Relaxed structures from a DFT study of a free-standing (011) film of 12 cation layers cut from polar orthorhombic (Pca21) HfO2; polar axis c, with 1 × (OH⁻ added on the positive face and H⁺ added on the negative face) per 37 Å² cell

They can include metastable forms, forms that only their symmetry keeps from distorting, and reference structures, such as a clean host or a free molecule. Many lattices were held, and may come from another functional. Learned potentials proposed many of the starting structures, and made any amorphous part.

A film (2 H, 24 Hf and 49 O atoms), relaxed in r2SCAN+rVV10:
75
Lattice="5.2247 0 0 0 7.1084 0 0 0 36.9" pbc="T T F"
H 4.768 7.097 6.987
O 5.161 6.671 7.748
O 4.016 1.725 9.487
Hf 0.115 0.144 9.598
O 1.33 1.81 9.576
O 3.52 4.379 10.022
O 0.867 5.25 9.994
Hf 0.009 3.37 10.082
Hf 2.747 1.656 11.115
O 3.919 6.913 11.135
Hf 2.438 5.342 11.343
O 1.308 0.151 11.487
O 4.446 2.659 11.82
O 1.635 3.356 11.766
O 3.862 5.101 12.982
Hf 5.019 7.019 13.039
O 3.224 0.936 13.33
Hf 0.17 3.587 13.349
O 1.259 5.422 13.277
O 0.657 1.546 13.907
O 3.957 3.328 14.82
Hf 2.791 5.214 14.845
Hf 2.434 1.711 14.999
O 1.383 3.633 15.1
O 4.562 6.336 15.073
O 1.939 6.853 15.672
O 3.837 1.531 16.584
Hf 5.032 3.392 16.679
Hf 0.156 7.07 16.778
O 1.217 1.828 16.879
O 3.287 4.579 16.872
O 0.66 5.078 17.418
Hf 2.764 1.605 18.428
O 3.978 6.862 18.358
Hf 2.426 5.288 18.552
O 1.365 0.04 18.656
O 4.521 2.781 18.658
O 1.916 3.297 19.182
O 3.831 5.074 20.132
Hf 5.038 6.931 20.204
Hf 0.159 3.504 20.345
O 3.283 0.996 20.429
O 1.217 5.365 20.437
O 0.667 1.51 20.958
O 3.982 3.291 21.918
Hf 2.766 5.142 21.977
Hf 2.427 1.719 22.11
O 1.367 3.576 22.212
O 4.519 6.321 22.205
O 1.92 6.836 22.733
O 3.831 1.516 23.696
Hf 5.036 3.356 23.791
Hf 0.157 7.044 23.879
O 1.214 1.792 23.987
O 3.269 4.512 23.98
O 0.659 5.06 24.494
O 3.966 6.807 25.44
Hf 2.764 1.608 25.527
Hf 2.401 5.215 25.647
O 4.51 2.779 25.811
O 1.365 7.107 25.766
O 1.881 3.261 26.308
O 3.801 5.061 27.254
Hf 5.038 6.873 27.255
O 3.299 0.958 27.487
O 1.207 5.316 27.547
Hf 0.081 3.457 27.628
O 0.662 1.461 28.022
Hf 2.693 5.076 29.015
Hf 2.368 1.632 29.08
O 3.844 3.198 29.082
O 4.583 6.203 29.266
O 1.408 3.513 29.364
O 2.092 6.884 29.845
H 0.05 6.406 29.913

A film (2 H, 24 Hf and 49 O atoms), relaxed in r2SCAN+rVV10:
75
Lattice="5.2247 0 0 0 7.1084 0 0 0 36.8" pbc="T T F"
H 0.322 6.13 6.997
O 5.21 6.77 7.622
O 4.035 1.736 9.392
Hf 0.14 0.157 9.484
O 1.354 1.824 9.469
O 3.541 4.388 9.907
O 0.89 5.246 9.869
Hf 0.027 3.368 9.986
Hf 2.762 1.656 11.009
O 3.928 6.913 11.023
Hf 2.453 5.343 11.226
O 1.309 0.15 11.36
O 4.453 2.664 11.722
O 1.647 3.361 11.66
O 3.875 5.104 12.872
Hf 5.027 7.021 12.925
O 3.229 0.932 13.219
Hf 0.183 3.595 13.243
O 1.272 5.431 13.166
O 0.667 1.548 13.796
O 3.966 3.331 14.71
Hf 2.802 5.218 14.733
Hf 2.443 1.713 14.888
O 1.393 3.637 14.992
O 4.572 6.339 14.962
O 1.949 6.856 15.564
O 3.846 1.534 16.473
Hf 5.04 3.396 16.569
Hf 0.165 7.073 16.666
O 1.226 1.831 16.768
O 3.296 4.583 16.761
O 0.668 5.082 17.308
O 3.987 6.866 18.247
Hf 2.772 1.608 18.317
Hf 2.434 5.291 18.441
O 1.372 0.044 18.545
O 4.53 2.784 18.547
O 1.924 3.3 19.07
O 3.839 5.078 20.022
Hf 5.046 6.934 20.093
Hf 0.167 3.508 20.234
O 3.29 0.999 20.319
O 1.225 5.369 20.326
O 0.674 1.514 20.848
O 3.989 3.295 21.807
Hf 2.774 5.146 21.867
Hf 2.434 1.722 21.999
O 1.374 3.58 22.101
O 4.527 6.324 22.095
O 1.928 6.84 22.622
O 3.838 1.52 23.585
Hf 5.043 3.36 23.68
Hf 0.164 7.048 23.768
O 1.221 1.796 23.876
O 3.276 4.515 23.87
O 0.666 5.063 24.384
O 3.973 6.811 25.328
Hf 2.771 1.612 25.416
Hf 2.408 5.219 25.537
O 1.371 0.002 25.656
O 4.517 2.783 25.701
O 1.887 3.264 26.198
O 3.807 5.064 27.143
Hf 5.044 6.877 27.145
O 3.305 0.961 27.376
O 1.213 5.319 27.437
Hf 0.087 3.46 27.518
O 0.667 1.464 27.913
Hf 2.699 5.079 28.904
Hf 2.375 1.634 28.97
O 3.849 3.201 28.971
O 4.588 6.205 29.155
O 1.414 3.516 29.255
O 2.098 6.887 29.736
H 0.055 6.409 29.803

A film (2 H, 24 Hf and 49 O atoms), relaxed in r2SCAN+rVV10:
75
Lattice="5.2247 0 0 0 7.1084 0 0 0 37" pbc="T T F"
H 4.759 7.102 7.015
O 5.157 6.678 7.775
O 4.025 1.736 9.511
Hf 0.123 0.154 9.621
O 1.339 1.819 9.6
O 3.53 4.39 10.044
O 0.877 5.26 10.017
Hf 0.018 3.38 10.105
Hf 2.756 1.665 11.14
O 3.929 6.923 11.159
Hf 2.448 5.351 11.366
O 1.318 0.16 11.511
O 4.456 2.669 11.843
O 1.645 3.366 11.79
O 3.872 5.111 13.006
Hf 5.029 7.029 13.063
O 1.27 5.432 13.301
O 3.234 0.946 13.354
Hf 0.18 3.598 13.373
O 0.668 1.557 13.931
O 3.967 3.339 14.843
Hf 2.801 5.224 14.868
Hf 2.444 1.722 15.023
O 1.393 3.644 15.124
O 4.572 6.346 15.097
O 1.949 6.864 15.696
O 3.847 1.543 16.607
Hf 5.042 3.404 16.702
Hf 0.166 7.081 16.801
O 1.227 1.839 16.903
O 3.297 4.591 16.895
O 0.669 5.09 17.443
O 3.989 6.875 18.381
Hf 2.773 1.616 18.451
Hf 2.437 5.301 18.575
O 1.374 0.053 18.679
O 4.53 2.793 18.681
O 1.927 3.309 19.205
O 3.842 5.089 20.156
Hf 5.048 6.943 20.23
Hf 0.169 3.52 20.365
O 3.29 1.003 20.452
O 1.229 5.379 20.458
O 0.674 1.525 20.978
O 3.987 3.304 21.937
Hf 2.778 5.159 22
Hf 2.432 1.731 22.126
O 1.375 3.593 22.232
O 4.532 6.331 22.235
O 1.926 6.849 22.761
O 3.844 1.522 23.705
Hf 5.046 3.37 23.802
Hf 0.164 7.058 23.92
O 1.226 1.808 24
O 3.281 4.53 24.005
O 0.666 5.07 24.521
Hf 2.776 1.615 25.526
O 3.969 6.831 25.488
Hf 2.407 5.257 25.658
O 1.378 0.015 25.785
O 4.548 2.759 25.812
O 1.903 3.289 26.317
O 3.867 4.998 27.207
Hf 5.009 6.882 27.357
O 3.309 1.043 27.491
Hf 0.169 3.445 27.591
O 1.255 5.351 27.623
O 0.728 1.462 28.054
Hf 2.851 5.047 28.987
Hf 2.438 1.684 29.111
O 3.926 3.225 29.105
O 4.379 6.38 29.263
O 1.485 3.472 29.372
H 0.913 6.756 29.985
O 1.891 6.884 29.955
